Relaxed structures: C2/m TaAs2(100) on P31c Si3N4(10-10)

5 cells of TaAs2(100) on 3 of Si3N4(10-10), with [001] along [1-210]; the film is strained by −0.5% and −1.1% in the plane and +0.6% along its normal. The learned potential PET-MAD placed the film on the substrate, for up to three pairs of terminations. DFT then relaxed up to 6 Å on each side of the interface, with the rest of the substrate held and the rest of the film rigid, and the same atoms of each slab alone.

The strained slab of C2/m TaAs2(100) alone (60 As and 30 Ta atoms), relaxed in r2SCAN+rVV10:
90
Lattice="0 7.7442 0 -16.8408 0 0 0 0 24" pbc="T T F"
As -15.947 1.947 6.596
As -12.579 1.947 6.597
As -9.211 1.947 6.597
As -5.843 1.947 6.597
As -2.475 1.947 6.597
As -14.264 5.238 6.899
As -10.896 5.238 6.899
As -7.528 5.238 6.899
As -4.16 5.238 6.899
As -0.792 5.238 6.899
Ta -14.264 0.156 7.289
Ta -10.896 0.156 7.289
Ta -7.528 0.156 7.289
Ta -4.16 0.156 7.289
Ta -0.792 0.156 7.289
Ta -15.949 3.994 8.613
Ta -12.581 3.994 8.613
Ta -9.212 3.994 8.613
Ta -5.844 3.994 8.613
Ta -2.476 3.994 8.613
As -15.948 6.612 8.806
As -12.58 6.612 8.806
As -9.212 6.612 8.807
As -5.844 6.612 8.806
As -2.476 6.612 8.806
As -14.265 1.974 9.173
As -10.897 1.974 9.174
As -7.528 1.974 9.173
As -4.16 1.974 9.173
As -0.792 1.974 9.173
As -14.265 4.487 10.691
As -10.896 4.487 10.691
As -7.528 4.487 10.691
As -4.16 4.488 10.691
As -0.792 4.488 10.691
As -15.949 7.514 11.11
As -12.581 7.514 11.11
As -9.213 7.514 11.11
As -5.844 7.514 11.11
As -2.476 7.514 11.11
Ta -15.949 2.436 11.237
Ta -12.581 2.436 11.237
Ta -9.212 2.436 11.237
Ta -5.844 2.436 11.237
Ta -2.476 2.436 11.237
Ta -14.265 6.298 12.746
Ta -10.897 6.298 12.746
Ta -7.529 6.298 12.746
Ta -4.161 6.298 12.746
Ta -0.793 6.298 12.746
As -14.264 1.21 12.865
As -10.896 1.21 12.865
As -7.528 1.21 12.865
As -4.16 1.21 12.865
As -0.792 1.21 12.865
As -15.949 4.242 13.302
As -12.58 4.242 13.302
As -9.212 4.242 13.302
As -5.844 4.242 13.302
As -2.476 4.242 13.302
As -15.948 6.774 14.779
As -12.58 6.774 14.779
As -9.211 6.774 14.779
As -5.843 6.774 14.779
As -2.475 6.774 14.779
As -14.265 2.076 15.172
As -10.896 2.076 15.172
As -7.528 2.076 15.172
As -4.16 2.076 15.172
As -0.792 2.076 15.172
Ta -14.265 4.721 15.378
Ta -10.897 4.721 15.378
Ta -7.529 4.721 15.378
Ta -4.161 4.721 15.378
Ta -0.793 4.721 15.378
Ta -15.948 0.806 16.706
Ta -12.58 0.806 16.706
Ta -9.212 0.806 16.706
Ta -5.844 0.806 16.706
Ta -2.476 0.806 16.706
As -15.947 3.462 17.022
As -12.579 3.462 17.022
As -9.211 3.462 17.022
As -5.842 3.462 17.022
As -2.474 3.462 17.022
As -14.264 6.712 17.319
As -10.895 6.712 17.319
As -7.527 6.712 17.319
As -4.159 6.712 17.319
As -0.791 6.712 17.319

The interface (60 As, 144 N, 108 Si and 30 Ta atoms), relaxed in r2SCAN+rVV10:
342
Lattice="0 7.7442 0 -16.8408 0 0 0 0 44.8" pbc="T T F"
Si -11.271 0.753 6.756
Si -5.657 0.753 6.756
Si -0.043 0.753 6.756
N -15.243 1.053 6.898
N -9.63 1.053 6.898
N -4.016 1.053 6.898
N -14.652 3.832 7.032
N -9.039 3.832 7.032
N -3.425 3.832 7.032
N -12.565 1.631 7.228
N -6.952 1.631 7.228
N -1.338 1.631 7.228
N -16.761 6.882 7.247
N -11.148 6.882 7.247
N -5.534 6.882 7.247
Si -14.201 2.337 7.38
Si -8.588 2.337 7.38
Si -2.974 2.337 7.38
N -13.89 6.314 7.604
N -8.276 6.314 7.604
N -2.663 6.314 7.604
Si -15.16 7.311 7.858
Si -9.547 7.311 7.858
Si -3.933 7.311 7.858
Si -14.182 4.718 8.348
Si -8.569 4.718 8.348
Si -2.955 4.718 8.348
Si -12.386 6.425 8.367
Si -6.773 6.425 8.367
Si -1.159 6.425 8.367
Si -12.435 1.581 9.046
Si -6.821 1.581 9.046
Si -1.208 1.581 9.046
N -12.495 4.861 9.043
N -6.881 4.861 9.043
N -1.267 4.861 9.043
N -13.948 2.305 9.197
N -8.334 2.305 9.197
N -2.721 2.305 9.197
N -16.674 2.429 9.535
N -11.06 2.429 9.535
N -5.447 2.429 9.535
N -15.256 7.73 9.528
N -12.379 7.704 9.541
N -9.642 7.73 9.528
N -6.766 7.704 9.541
N -4.028 7.73 9.528
N -1.152 7.704 9.541
N -15.373 4.974 9.661
N -9.76 4.974 9.661
N -4.146 4.974 9.661
Si -11.258 4.106 9.973
Si -5.645 4.106 9.973
Si -0.031 4.106 9.973
Si -15.241 1.611 10.059
Si -9.627 1.611 10.059
Si -4.014 1.611 10.059
Si -15.224 6.413 10.611
Si -9.611 6.413 10.611
Si -3.997 6.413 10.611
Si -12.399 7.4 11.214
Si -6.785 7.4 11.214
Si -1.172 7.4 11.214
N -16.618 6.506 11.633
N -13.823 6.502 11.61
N -11.004 6.506 11.633
N -8.209 6.502 11.61
N -5.39 6.506 11.633
N -2.595 6.502 11.61
N -11.543 3.872 11.705
N -5.929 3.872 11.705
N -0.316 3.872 11.705
N -15.311 1.687 11.78
N -9.697 1.687 11.78
N -4.083 1.687 11.78
N -12.504 1.158 12.085
N -6.89 1.158 12.085
N -1.277 1.158 12.085
Si -11.228 2.301 12.356
Si -5.615 2.301 12.356
Si -0.001 2.301 12.356
Si -11.228 5.221 12.74
Si -5.615 5.221 12.74
Si -0.001 5.221 12.74
Si -14.035 1.349 12.905
Si -8.422 1.349 12.905
Si -2.808 1.349 12.905
Si -14.035 6.173 13.289
Si -8.422 6.173 13.289
Si -2.808 6.173 13.289
N -15.311 5.03 13.56
N -9.697 5.03 13.56
N -4.083 5.03 13.56
N -14.35 0 13.94
N -8.736 0 13.94
N -3.123 0 13.94
N -12.504 5.559 13.865
N -6.89 5.559 13.865
N -1.277 5.559 13.865
N -16.623 2.664 14.042
N -11.01 2.664 14.042
N -5.396 2.664 14.042
N -13.816 2.628 14.063
N -8.203 2.628 14.063
N -2.589 2.628 14.063
Si -15.2 3.558 14.476
Si -9.587 3.558 14.476
Si -3.973 3.558 14.476
Si -12.394 2.557 15.054
Si -6.78 2.557 15.054
Si -1.166 2.557 15.054
Si -14.035 0.222 15.626
Si -8.422 0.222 15.626
Si -2.808 0.222 15.626
Si -12.394 5.501 15.598
Si -6.78 5.501 15.598
Si -1.166 5.501 15.598
N -12.504 1.028 15.871
N -6.89 1.028 15.871
N -1.277 1.028 15.871
N -15.197 3.872 16.176
N -12.39 3.872 16.176
N -9.584 3.872 16.176
N -6.777 3.872 16.176
N -3.97 3.872 16.176
N -1.163 3.872 16.176
N -16.623 6.324 16.197
N -13.816 6.324 16.155
N -11.01 6.324 16.197
N -8.203 6.324 16.155
N -5.396 6.324 16.197
N -2.589 6.324 16.155
N -15.311 1.028 16.481
N -9.697 1.028 16.481
N -4.083 1.028 16.481
Si -11.228 0.222 16.725
Si -5.615 0.222 16.725
Si -0.001 0.222 16.725
Si -15.2 5.501 16.754
Si -9.587 5.501 16.754
Si -3.973 5.501 16.754
Si -15.2 2.557 17.297
Si -9.587 2.557 17.297
Si -3.973 2.557 17.297
Si -12.394 3.558 17.875
Si -6.78 3.558 17.875
Si -1.166 3.558 17.875
N -16.623 2.628 18.289
N -11.01 2.628 18.289
N -5.396 2.628 18.289
N -13.816 2.664 18.31
N -8.203 2.664 18.31
N -2.589 2.664 18.31
N -11.543 0 18.411
N -5.929 0 18.411
N -0.316 0 18.411
N -15.311 5.559 18.487
N -9.697 5.559 18.487
N -4.083 5.559 18.487
N -12.504 5.03 18.792
N -6.89 5.03 18.792
N -1.277 5.03 18.792
Si -11.228 6.173 19.062
Si -5.615 6.173 19.062
Si -0.001 6.173 19.062
Si -11.228 1.349 19.446
Si -5.615 1.349 19.446
Si -0.001 1.349 19.446
Si -14.035 5.221 19.612
Si -8.422 5.221 19.612
Si -2.808 5.221 19.612
Si -14.035 2.301 19.996
Si -8.422 2.301 19.996
Si -2.808 2.301 19.996
N -15.311 1.158 20.266
N -9.697 1.158 20.266
N -4.083 1.158 20.266
N -12.501 1.708 20.552
N -6.894 1.684 20.582
N -1.277 1.678 20.573
N -14.343 3.881 20.654
N -8.722 3.879 20.663
N -3.115 3.877 20.662
N -16.623 6.515 20.743
N -13.802 6.508 20.74
N -10.996 6.525 20.743
N -8.194 6.497 20.774
N -5.394 6.527 20.752
N -2.586 6.493 20.78
Si -15.201 7.413 21.145
Si -9.579 7.427 21.184
Si -3.972 7.419 21.212
Si -12.389 6.458 21.736
Si -6.772 6.437 21.772
Si -1.163 6.428 21.774
Si -6.802 1.642 22.324
Si -1.17 1.622 22.311
Si -12.388 1.688 22.274
Si -14.024 4.122 22.339
Si -8.408 4.121 22.354
Si -2.811 4.11 22.361
N -1.266 4.907 22.624
N -12.507 4.959 22.618
N -6.894 4.938 22.651
N -12.365 0.056 22.81
N -13.816 2.476 22.842
N -15.196 7.729 22.814
N -9.595 0.02 22.875
N -6.78 0 22.894
N -16.623 2.478 22.883
N -11.024 2.547 22.87
N -8.225 2.471 22.878
N -5.443 2.497 22.942
N -2.596 2.451 22.853
N -3.984 7.722 22.917
N -1.152 7.733 22.897
N -15.27 4.921 23.235
N -9.649 4.949 23.244
N -4.07 4.91 23.259
Si -15.204 1.607 23.361
Si -4.002 1.631 23.399
Si -9.641 1.662 23.412
Si -16.816 4.113 23.475
Si -11.202 4.181 23.469
Si -5.61 4.152 23.53
Si -15.188 6.477 24.015
Si -9.613 6.483 24.066
Si -3.933 6.425 24.156
Si -12.374 7.485 24.491
Si -1.203 7.334 24.605
Si -6.774 7.391 24.594
N -11.081 6.501 24.95
N -16.595 6.473 24.999
N -15.31 1.514 25.074
N -9.837 1.646 25.142
N -4.126 1.742 25.108
N -5.417 6.49 25.094
N -13.883 6.882 25.067
N -0.2 3.833 25.182
N -5.917 3.949 25.249
N -11.493 3.953 25.166
N -2.584 6.551 25.167
N -8.353 6.845 25.214
N -1.246 1.138 25.446
N -12.547 1.185 25.424
N -6.973 1.165 25.431
Si -16.744 2.211 25.689
Si -11.349 2.342 25.747
Si -5.687 2.29 25.68
Si -8.614 0.789 26.037
Si -14.12 0.709 26.073
Si -2.811 1.386 26.157
Ta -16.58 5.231 26.571
Ta -11.546 5.385 26.622
Ta -5.653 5.312 26.801
As -14.008 5.873 27.464
As -15.767 2.828 27.71
Ta -8.629 5.715 27.689
As -10.404 7.688 27.679
As -3.82 7.714 27.7
As -8.724 2.952 27.774
As -2.28 3.012 27.79
As -5.445 2.862 27.868
As -12.201 3.074 27.877
As -0.271 7.528 27.856
Ta -2.219 5.726 27.95
As -6.703 7.528 27.959
As -10.441 4.536 29.236
Ta -14.009 1.937 29.418
As -7.066 4.518 29.398
Ta -10.517 1.883 29.516
Ta -0.544 1.883 29.55
As -0.292 4.516 29.526
Ta -7.169 1.871 29.579
Ta -3.862 1.871 29.626
As -14.464 4.582 29.621
As -3.927 4.562 29.556
As -8.87 7.552 29.921
As -2.186 7.536 30.041
As -12.292 7.632 29.96
As -15.674 7.654 29.953
As -5.561 7.608 30.15
As -15.649 2.387 31.536
As -12.272 2.422 31.485
As -8.906 2.381 31.543
As -5.54 2.378 31.612
As -2.164 2.385 31.591
As -13.959 5.426 31.885
As -10.613 5.402 31.857
As -7.217 5.404 31.855
As -3.864 5.394 31.884
As -0.481 5.412 31.895
Ta -10.616 0.326 32.026
Ta -13.945 0.356 32.047
Ta -7.244 0.337 32.114
Ta -3.82 0.314 32.12
Ta -0.478 0.333 32.077
Ta -15.644 4.205 33.56
Ta -12.276 4.205 33.56
Ta -8.908 4.205 33.56
Ta -5.539 4.205 33.56
Ta -2.171 4.205 33.56
As -15.643 6.86 33.679
As -12.275 6.86 33.679
As -8.906 6.86 33.679
As -5.538 6.86 33.679
As -2.17 6.86 33.679
As -13.959 2.148 34.116
As -10.591 2.148 34.116
As -7.223 2.148 34.116
As -3.855 2.148 34.116
As -0.487 2.148 34.116
As -13.958 4.681 35.594
As -10.59 4.681 35.594
As -7.222 4.681 35.594
As -3.854 4.681 35.594
As -0.486 4.681 35.594
As -15.643 7.727 35.987
As -12.275 7.727 35.987
As -8.907 7.727 35.987
As -5.539 7.727 35.987
As -2.171 7.727 35.987
Ta -15.644 2.627 36.192
Ta -12.276 2.627 36.192
Ta -8.908 2.627 36.192
Ta -5.54 2.627 36.192
Ta -2.171 2.627 36.192
Ta -13.959 6.457 37.521
Ta -10.591 6.457 37.521
Ta -7.222 6.457 37.521
Ta -3.854 6.457 37.521
Ta -0.486 6.457 37.521
As -13.957 1.368 37.836
As -10.589 1.368 37.836
As -7.221 1.368 37.836
As -3.853 1.368 37.836
As -0.485 1.368 37.836
As -15.642 4.618 38.133
As -12.274 4.618 38.133
As -8.906 4.618 38.133
As -5.538 4.618 38.133
As -2.17 4.618 38.133
